Relaxed structures from a DFT study of these cases, among others:
- the removal of one surface atom as Cu(g) on bare Cu(111)
- the removal of one surface atom as CuCl(g) on initially bare Cu(111), after adsorbing 1.5 Cl per nm²
- the reaction 1/2 Cl2(g) → Cl(surface) on initially bare Cu(111), after adsorbing 1.5 Cl per nm²
- the reaction Cl(g) → Cl(surface) on initially bare Cu(111), after adsorbing 1.5 Cl per nm²
- the reaction HCl(g) → Cl(surface) + 1/2 H2(g) on initially bare Cu(111), after adsorbing 1.5 Cl per nm²
- the removal of one surface atom as Cu(g) on initially bare Cu(111), after adsorbing 1.5 Cl per nm²
- the removal of one surface atom as CuCl2(g) on initially bare Cu(111), after adsorbing 4.6 Cl per nm²
- the reaction 1/2 Cl2(g) → Cl(surface) on initially bare Cu(111), after adsorbing 4.6 Cl per nm²

They can include metastable forms and reference structures, such as a clean host or a free molecule. Learned potentials proposed many of the starting structures, and made any amorphous part.

A coverage's candidates (ClCu60), relaxed in r2SCAN+rVV10 with the first 24 atoms held:
61
Lattice="8.7209 0 0 -4.3605 7.5525 0 0 0 28" pbc="T T F"
Cu 2.907 0 2
Cu 7.267 0 2
Cu 0.727 1.259 2
Cu 5.087 1.259 2
Cu -1.454 2.518 2
Cu 2.907 2.518 2
Cu 0.727 3.776 2
Cu 5.087 3.776 2
Cu -1.454 5.035 2
Cu 2.907 5.035 2
Cu -3.634 6.294 2
Cu 0.727 6.294 2
Cu 1.454 0 4.056
Cu 5.814 0 4.056
Cu -0.727 1.259 4.056
Cu 3.634 1.259 4.056
Cu 1.453 2.518 4.056
Cu 5.814 2.518 4.056
Cu -0.727 3.776 4.056
Cu 3.634 3.776 4.056
Cu -2.907 5.035 4.056
Cu 1.453 5.035 4.056
Cu -0.727 6.294 4.056
Cu 3.634 6.294 4.056
Cu -0.001 0.001 6.102
Cu 2.173 1.256 6.101
Cu 6.541 1.259 6.102
Cu -0.002 2.514 6.106
Cu 4.348 2.514 6.112
Cu 2.173 3.773 6.102
Cu 6.541 3.769 6.101
Cu 0 5.028 6.102
Cu 4.358 5.032 6.102
Cu -2.178 6.282 6.112
Cu 2.182 6.299 6.113
Cu -0.002 7.549 6.102
Cu 5.086 1.252 8.139
Cu 5.085 3.771 8.139
Cu 2.901 5.026 8.14
Cu 0.72 6.285 8.14
Cu 5.08 6.29 8.139
Cu -1.459 7.549 8.139
Cu 7.273 0.012 8.176
Cu 0.718 1.26 8.171
Cu -1.45 2.511 8.17
Cu 2.881 2.511 8.176
Cu 0.718 3.763 8.172
Cu -1.448 5.011 8.175
Cu 3.64 1.246 10.18
Cu 7.964 1.21 10.242
Cu 1.504 2.516 10.24
Cu 5.775 2.515 10.161
Cu -0.756 3.82 10.24
Cu 3.64 3.784 10.181
Cu 5.797 5.036 10.18
Cu 1.469 5.064 10.165
Cu -0.725 6.305 10.181
Cu 3.635 6.278 10.182
Cu -2.892 7.519 10.161
Cu 1.436 7.547 10.182
Cl -0.004 2.514 12.049

A coverage's candidates (Cl3Cu60), relaxed in r2SCAN+rVV10 with the first 24 atoms held:
63
Lattice="8.7209 0 0 -4.3605 7.5525 0 0 0 28" pbc="T T F"
Cu 2.907 0 2
Cu 7.267 0 2
Cu 0.727 1.259 2
Cu 5.087 1.259 2
Cu -1.454 2.518 2
Cu 2.907 2.518 2
Cu 0.727 3.776 2
Cu 5.087 3.776 2
Cu -1.454 5.035 2
Cu 2.907 5.035 2
Cu -3.634 6.294 2
Cu 0.727 6.294 2
Cu 1.454 0 4.056
Cu 5.814 0 4.056
Cu -0.727 1.259 4.056
Cu 3.634 1.259 4.056
Cu 1.453 2.518 4.056
Cu 5.814 2.518 4.056
Cu -0.727 3.776 4.056
Cu 3.634 3.776 4.056
Cu -2.907 5.035 4.056
Cu 1.453 5.035 4.056
Cu -0.727 6.294 4.056
Cu 3.634 6.294 4.056
Cu 8.717 0.001 6.096
Cu 2.176 1.259 6.096
Cu 6.539 1.256 6.096
Cu -0.008 2.523 6.119
Cu 4.353 2.506 6.118
Cu 2.178 3.774 6.096
Cu 6.537 3.771 6.096
Cu 0.002 5.032 6.096
Cu 4.357 5.03 6.096
Cu -2.182 6.291 6.128
Cu 2.188 6.29 6.119
Cu 0.001 7.55 6.096
Cu 2.917 0.018 8.146
Cu 0.719 1.261 8.139
Cu 5.079 3.764 8.139
Cu -1.444 5.006 8.146
Cu 0.731 6.289 8.14
Cu 5.056 6.288 8.147
Cu 7.269 0.007 8.177
Cu 5.092 1.242 8.176
Cu 2.889 2.514 8.176
Cu 7.25 2.51 8.177
Cu 0.731 3.782 8.177
Cu 2.908 5.017 8.177
Cu -2.898 5.053 10.138
Cu -0.755 6.29 10.138
Cu -2.898 7.527 10.139
Cu 5.791 0.004 10.197
Cu 3.601 1.203 10.225
Cu 7.994 1.235 10.199
Cu 1.467 2.501 10.197
Cu 5.827 2.526 10.196
Cu -0.76 3.825 10.226
Cu 3.633 3.793 10.195
Cu 1.431 5.024 10.199
Cu 3.691 6.29 10.226
Cl -0.002 2.515 12.039
Cl 4.358 2.515 12.038
Cl 2.177 6.291 12.039

A coverage's candidates (Cl4Cu60), relaxed in r2SCAN+rVV10 with the first 24 atoms held:
64
Lattice="8.7209 0 0 -4.3605 7.5525 0 0 0 28" pbc="T T F"
Cu 2.907 0 2
Cu 7.267 0 2
Cu 0.727 1.259 2
Cu 5.087 1.259 2
Cu -1.454 2.518 2
Cu 2.907 2.518 2
Cu 0.727 3.776 2
Cu 5.087 3.776 2
Cu -1.454 5.035 2
Cu 2.907 5.035 2
Cu -3.634 6.294 2
Cu 0.727 6.294 2
Cu 1.454 0 4.056
Cu 5.814 0 4.056
Cu -0.727 1.259 4.056
Cu 3.634 1.259 4.056
Cu 1.453 2.518 4.056
Cu 5.814 2.518 4.056
Cu -0.727 3.776 4.056
Cu 3.634 3.776 4.056
Cu -2.907 5.035 4.056
Cu 1.453 5.035 4.056
Cu -0.727 6.294 4.056
Cu 3.634 6.294 4.056
Cu 2.178 1.256 6.094
Cu 6.539 1.256 6.093
Cu -0.001 2.515 6.093
Cu 4.359 2.515 6.093
Cu 2.178 3.773 6.126
Cu 6.538 3.773 6.126
Cu -0.002 5.033 6.093
Cu 4.359 5.033 6.093
Cu -2.182 6.291 6.093
Cu 2.179 6.291 6.094
Cu -0.002 7.549 6.126
Cu 4.358 7.549 6.126
Cu 0.731 1.267 8.162
Cu 5.091 1.266 8.162
Cu 2.911 2.5 8.162
Cu 7.271 2.499 8.162
Cu 0.708 3.771 8.162
Cu 5.069 3.771 8.162
Cu -1.45 5.043 8.162
Cu 2.911 5.043 8.162
Cu 0.731 6.276 8.162
Cu 5.091 6.276 8.162
Cu -1.472 7.547 8.162
Cu 2.889 7.547 8.163
Cu 3.62 1.273 10.189
Cu 7.98 1.273 10.19
Cu 1.44 2.495 10.191
Cu 5.8 2.495 10.19
Cu -0.709 3.772 10.189
Cu 3.652 3.772 10.19
Cu 1.439 5.049 10.189
Cu 5.8 5.049 10.189
Cu -0.741 6.271 10.191
Cu 3.62 6.271 10.191
Cu -2.889 7.548 10.19
Cu 1.471 7.548 10.19
Cl 2.178 3.773 12.031
Cl 6.538 3.773 12.031
Cl -0.003 7.549 12.031
Cl 4.358 7.55 12.031

A coverage's candidates (Cl6Cu60), relaxed in r2SCAN+rVV10 with the first 24 atoms held:
66
Lattice="8.7209 0 0 -4.3605 7.5525 0 0 0 28" pbc="T T F"
Cu 2.907 0 2
Cu 7.267 0 2
Cu 0.727 1.259 2
Cu 5.087 1.259 2
Cu -1.454 2.518 2
Cu 2.907 2.518 2
Cu 0.727 3.776 2
Cu 5.087 3.776 2
Cu -1.454 5.035 2
Cu 2.907 5.035 2
Cu -3.634 6.294 2
Cu 0.727 6.294 2
Cu 1.454 0 4.056
Cu 5.814 0 4.056
Cu -0.727 1.259 4.056
Cu 3.634 1.259 4.056
Cu 1.453 2.518 4.056
Cu 5.814 2.518 4.056
Cu -0.727 3.776 4.056
Cu 3.634 3.776 4.056
Cu -2.907 5.035 4.056
Cu 1.453 5.035 4.056
Cu -0.727 6.294 4.056
Cu 3.634 6.294 4.056
Cu 2.178 1.25 6.084
Cu 6.545 1.26 6.107
Cu -0.014 2.531 6.109
Cu 4.362 2.497 6.108
Cu 2.164 3.766 6.116
Cu 6.526 3.77 6.107
Cu 0.002 5.037 6.117
Cu 4.343 5.007 6.107
Cu -2.184 6.286 6.082
Cu 2.182 6.275 6.115
Cu 0.021 7.542 6.109
Cu 4.357 7.546 6.082
Cu 0.712 1.267 8.098
Cu 2.901 2.506 8.141
Cu -1.456 5.021 8.142
Cu 5.069 6.262 8.098
Cu -1.435 7.536 8.099
Cu 2.9 7.538 8.14
Cu 5.125 1.247 8.202
Cu 7.238 2.542 8.204
Cu 5.061 3.726 8.202
Cu 0.701 3.804 8.225
Cu 2.877 4.984 8.222
Cu 0.767 6.277 8.225
Cu -0.678 1.232 10.114
Cu 3.591 1.204 10.114
Cu 1.46 2.458 10.125
Cu -2.928 5.073 10.114
Cu -0.778 6.294 10.125
Cu 3.663 6.313 10.122
Cu -2.912 7.539 10.059
Cu -0.73 3.774 10.303
Cu 3.618 3.76 10.298
Cu 1.459 7.532 10.3
Cu 5.809 2.504 10.464
Cu 1.449 5.022 10.509
Cl 7.048 1.051 12.065
Cl 3.928 2.165 12.063
Cl 0.806 3.211 12.088
Cl -2.265 4.316 12.068
Cl 3.338 5.373 12.085
Cl 0.204 6.487 12.086

A coverage's candidates (Cl9Cu60, net moment 0.5 μB), relaxed in r2SCAN+rVV10 with the first 24 atoms held:
69
Lattice="8.7209 0 0 -4.3605 7.5525 0 0 0 28" pbc="T T F"
Cu 2.907 0 2
Cu 7.267 0 2
Cu 0.727 1.259 2
Cu 5.087 1.259 2
Cu -1.454 2.518 2
Cu 2.907 2.518 2
Cu 0.727 3.776 2
Cu 5.087 3.776 2
Cu -1.454 5.035 2
Cu 2.907 5.035 2
Cu -3.634 6.294 2
Cu 0.727 6.294 2
Cu 1.454 0 4.056
Cu 5.814 0 4.056
Cu -0.727 1.259 4.056
Cu 3.634 1.259 4.056
Cu 1.453 2.518 4.056
Cu 5.814 2.518 4.056
Cu -0.727 3.776 4.056
Cu 3.634 3.776 4.056
Cu -2.907 5.035 4.056
Cu 1.453 5.035 4.056
Cu -0.727 6.294 4.056
Cu 3.634 6.294 4.056
Cu 2.178 1.258 6.107
Cu 6.542 1.251 6.105
Cu -0.003 2.509 6.106
Cu 4.354 2.518 6.111
Cu 2.18 3.779 6.084
Cu 6.538 3.768 6.102
Cu -0.005 5.035 6.106
Cu 4.355 5.033 6.129
Cu -2.182 6.295 6.123
Cu 2.179 6.289 6.108
Cu 4.36 7.549 6.101
Cu -0.008 7.551 6.08
Cu 5.065 1.244 8.118
Cu 7.279 2.48 8.14
Cu 0.736 3.782 8.12
Cu -1.455 5.033 8.148
Cu 0.703 6.294 8.146
Cu 2.896 0.009 8.192
Cu 7.274 -0.001 8.178
Cu 0.712 1.254 8.181
Cu 2.907 2.535 8.157
Cu 5.075 3.769 8.159
Cu 2.903 5.034 8.206
Cu 5.084 6.294 8.16
Cu 1.484 2.554 10.127
Cl 6.627 3.581 10.088
Cu 1.404 7.54 10.109
Cu 1.421 0.029 10.216
Cu 3.639 1.261 10.181
Cu 3.649 3.85 10.242
Cu 1.448 5.026 10.174
Cu -0.814 6.328 10.19
Cu 3.621 6.325 10.22
Cu -0.777 1.347 10.309
Cl -3.48 6.031 11.752
Cl 3.983 2.518 12.019
Cl 0.124 5.383 11.965
Cl 6.646 0.373 12.113
Cl 0.666 2.033 12.128
Cu 5.572 1.704 13.748
Cu 0.12 3.612 13.814
Cl -2.009 3.496 14.246
Cl 2.058 4.206 14.676
Cu 0.961 6.019 14.658
Cl 4.263 0.288 14.819

A coverage's candidates (Cl12Cu60, net moment 1 μB), relaxed in r2SCAN+rVV10 with the first 24 atoms held:
72
Lattice="8.7209 0 0 -4.3605 7.5525 0 0 0 28" pbc="T T F"
Cu 2.907 0 2
Cu 7.267 0 2
Cu 0.727 1.259 2
Cu 5.087 1.259 2
Cu -1.454 2.518 2
Cu 2.907 2.518 2
Cu 0.727 3.776 2
Cu 5.087 3.776 2
Cu -1.454 5.035 2
Cu 2.907 5.035 2
Cu -3.634 6.294 2
Cu 0.727 6.294 2
Cu 1.454 0 4.056
Cu 5.814 0 4.056
Cu -0.727 1.259 4.056
Cu 3.634 1.259 4.056
Cu 1.453 2.518 4.056
Cu 5.814 2.518 4.056
Cu -0.727 3.776 4.056
Cu 3.634 3.776 4.056
Cu -2.907 5.035 4.056
Cu 1.453 5.035 4.056
Cu -0.727 6.294 4.056
Cu 3.634 6.294 4.056
Cu 8.712 0.012 6.083
Cu 2.169 1.255 6.12
Cu 6.545 1.262 6.128
Cu -0.004 2.516 6.119
Cu 4.355 2.496 6.098
Cu -2.166 3.771 6.092
Cu 2.163 3.763 6.088
Cu 0.001 5.027 6.138
Cu 4.349 5.025 6.067
Cu -2.165 6.29 6.096
Cu 2.168 6.301 6.115
Cu 0.004 7.545 6.118
Cu 2.881 0.011 8.143
Cu 2.904 2.542 8.135
Cu 5.08 3.773 8.086
Cu 2.904 5.025 8.107
Cu 5.074 6.273 8.058
Cu 0.71 1.25 8.213
Cu 5.117 1.278 8.162
Cu -1.457 2.535 8.225
Cu 0.731 3.768 8.224
Cu -1.483 5.021 8.168
Cu 0.731 6.252 8.193
Cu 2.936 7.542 8.161
Cl 4.358 0.041 10.02
Cu 4.396 5.036 10.083
Cu -2.965 7.334 10.107
Cu 1.532 2.472 10.219
Cu 5.681 2.661 10.184
Cu 1.631 5.007 10.225
Cu 7.905 1.279 10.26
Cu -0.684 3.858 10.273
Cl -2.263 5.393 11.212
Cl 3.022 6.644 11.168
Cl 3.63 3.161 11.274
Cl 1.24 1.028 12.018
Cl 6.78 2.184 12.169
Cl 0.646 4.482 12.3
Cl 4.339 0.364 13.427
Cu 6.643 0.483 13.756
Cu 2.072 3.936 13.914
Cu -1.357 6.419 14.099
Cu 2.032 1.25 14.151
Cl 2.562 6.011 14.741
Cu -3.866 6.786 14.837
Cl -2.675 4.965 14.881
Cl -0.278 1.278 15.023
Cl 2.942 2.744 15.49
